Relaxed crystal structures

CaPtIn4 (Cmcm), relaxed in r2SCAN:
{"group": "Cmcm", "cell": {"a": 4.473, "b": 16.647, "c": 7.608}, "sites": [["Ca", "4c", 0, 0.3698, 0.25], ["Pt", "4c", 0, 0.7266, 0.25], ["In", "4a", 0, 0, 0], ["In", "4c", 0, 0.564, 0.25], ["In", "8f", 0, 0.1825, 0.0485]]}

Ba4Ag4In16H (Pmm2), no spin, relaxed in r2SCAN:
{"group": "Pmm2", "cell": {"a": 4.801, "b": 7.716, "c": 17.806}, "sites": [["Ba", "1a", 0, 0, 0], ["Ba", "1b", 0, 0.5, 0.2463], ["Ba", "1c", 0.5, 0, 0.5001], ["Ba", "1d", 0.5, 0.5, 0.7462], ["Ag", "1a", 0, 0, 0.3408], ["Ag", "1b", 0, 0.5, 0.8986], ["Ag", "1c", 0.5, 0, 0.8482], ["Ag", "1d", 0.5, 0.5, 0.399], ["In", "1a", 0, 0, 0.1877], ["In", "1b", 0, 0.5, 0.0551], ["In", "1c", 0.5, 0, 0.6913], ["In", "1d", 0.5, 0.5, 0.5566], ["In", "2g", 0, 0.1954, 0.8048], ["In", "2g", 0, 0.2493, 0.6251], ["In", "2g", 0, 0.3067, 0.4452], ["In", "2h", 0.5, 0.1971, 0.3018], ["In", "2h", 0.5, 0.25, 0.1229], ["In", "2h", 0.5, 0.3053, 0.9423], ["H", "1a", 0, 0, 0.4428]]}

NaAuIn4 (Cmcm), relaxed in r2SCAN:
{"group": "Cmcm", "cell": {"a": 4.544, "b": 16.648, "c": 7.774}, "sites": [["Na", "4c", 0, 0.3661, 0.25], ["Au", "4c", 0, 0.725, 0.25], ["In", "4a", 0, 0, 0], ["In", "4c", 0, 0.5563, 0.25], ["In", "8f", 0, 0.1797, 0.047]]}

NaAuIn3Pb (Cmcm), relaxed in r2SCAN:
{"group": "Cmcm", "cell": {"a": 4.581, "b": 17.162, "c": 7.826}, "sites": [["Na", "4c", 0, 0.3695, 0.25], ["Au", "4c", 0, 0.7259, 0.25], ["Pb", "4a", 0, 0, 0], ["In", "4c", 0, 0.5621, 0.25], ["In", "8f", 0, 0.1834, 0.0479]]}

NaAuIn3Pb (Cmcm), relaxed in revTPSS:
{"group": "Cmcm", "cell": {"a": 4.506, "b": 17.183, "c": 7.796}, "sites": [["Na", "4c", 0, 0.372, 0.25], ["Au", "4c", 0, 0.7306, 0.25], ["Pb", "4a", 0, 0, 0], ["In", "4c", 0, 0.5668, 0.25], ["In", "8f", 0, 0.1828, 0.05]]}

KAuIn3Pb (Cmcm), relaxed in r2SCAN:
{"group": "Cmcm", "cell": {"a": 4.703, "b": 17.789, "c": 7.754}, "sites": [["K", "4c", 0, 0.376, 0.25], ["Au", "4c", 0, 0.724, 0.25], ["Pb", "4a", 0, 0, 0], ["In", "4c", 0, 0.5672, 0.25], ["In", "8f", 0, 0.1852, 0.05]]}

NaAuIn3Sn (Cmcm), relaxed in r2SCAN:
{"group": "Cmcm", "cell": {"a": 4.547, "b": 16.817, "c": 7.766}, "sites": [["Na", "4c", 0, 0.3671, 0.25], ["Au", "4c", 0, 0.7229, 0.25], ["Sn", "4a", 0, 0, 0], ["In", "4c", 0, 0.5557, 0.25], ["In", "8f", 0, 0.181, 0.0454]]}

NaAuIn3Bi (Cmcm), relaxed in r2SCAN:
{"group": "Cmcm", "cell": {"a": 4.503, "b": 16.945, "c": 8.15}, "sites": [["Na", "4c", 0, 0.3699, 0.25], ["Au", "4c", 0, 0.7251, 0.25], ["Bi", "4a", 0, 0, 0], ["In", "4c", 0, 0.5598, 0.25], ["In", "8f", 0, 0.1869, 0.0471]]}

LiAuIn3Pb (Cmcm), relaxed in r2SCAN:
{"group": "Cmcm", "cell": {"a": 4.501, "b": 16.738, "c": 7.914}, "sites": [["Li", "4c", 0, 0.3494, 0.25], ["Au", "4c", 0, 0.7262, 0.25], ["Pb", "4a", 0, 0, 0], ["In", "4c", 0, 0.5561, 0.25], ["In", "8f", 0, 0.1825, 0.0455]]}

NaPdIn2Pb2 (Cmcm), relaxed in r2SCAN:
{"group": "Cmcm", "cell": {"a": 4.666, "b": 17.093, "c": 7.689}, "sites": [["Na", "4c", 0, 0.3683, 0.25], ["Pd", "4c", 0, 0.726, 0.25], ["Pb", "4a", 0, 0, 0], ["Pb", "4c", 0, 0.5655, 0.25], ["In", "8f", 0, 0.1898, 0.0504]]}

NaAu2In3 (Cmcm), relaxed in r2SCAN:
{"group": "Cmcm", "cell": {"a": 4.294, "b": 16.277, "c": 7.773}, "sites": [["Na", "4c", 0, 0.3677, 0.25], ["Au", "4c", 0, 0.7278, 0.25], ["Au", "4a", 0, 0, 0], ["In", "4c", 0, 0.5501, 0.25], ["In", "8f", 0, 0.1719, 0.0433]]}

NaAuIn3Pb (P4/nmm), relaxed in r2SCAN:
{"group": "P4/nmm", "origin": 2, "cell": {"a": 4.675, "c": 14.567}, "sites": [["Na", "2c", 0.25, 0.25, 0.409], ["Au", "2c", 0.25, 0.25, 0.1107], ["Pb", "2c", 0.25, 0.25, 0.6372], ["In", "2a", 0.75, 0.25, 0], ["In", "4f", 0.75, 0.25, 0.2236]]}

NaAuIn3Pb (Pmma), relaxed in r2SCAN:
{"group": "Pmma", "cell": {"a": 8.683, "b": 4.444, "c": 8.091}, "sites": [["Na", "2e", 0.25, 0, 0.4018], ["Au", "2e", 0.25, 0, 0.7669], ["In", "2a", 0, 0, 0], ["Pb", "2f", 0.25, 0.5, 0.0887], ["In", "4j", 0.0604, 0.5, 0.6788]]}
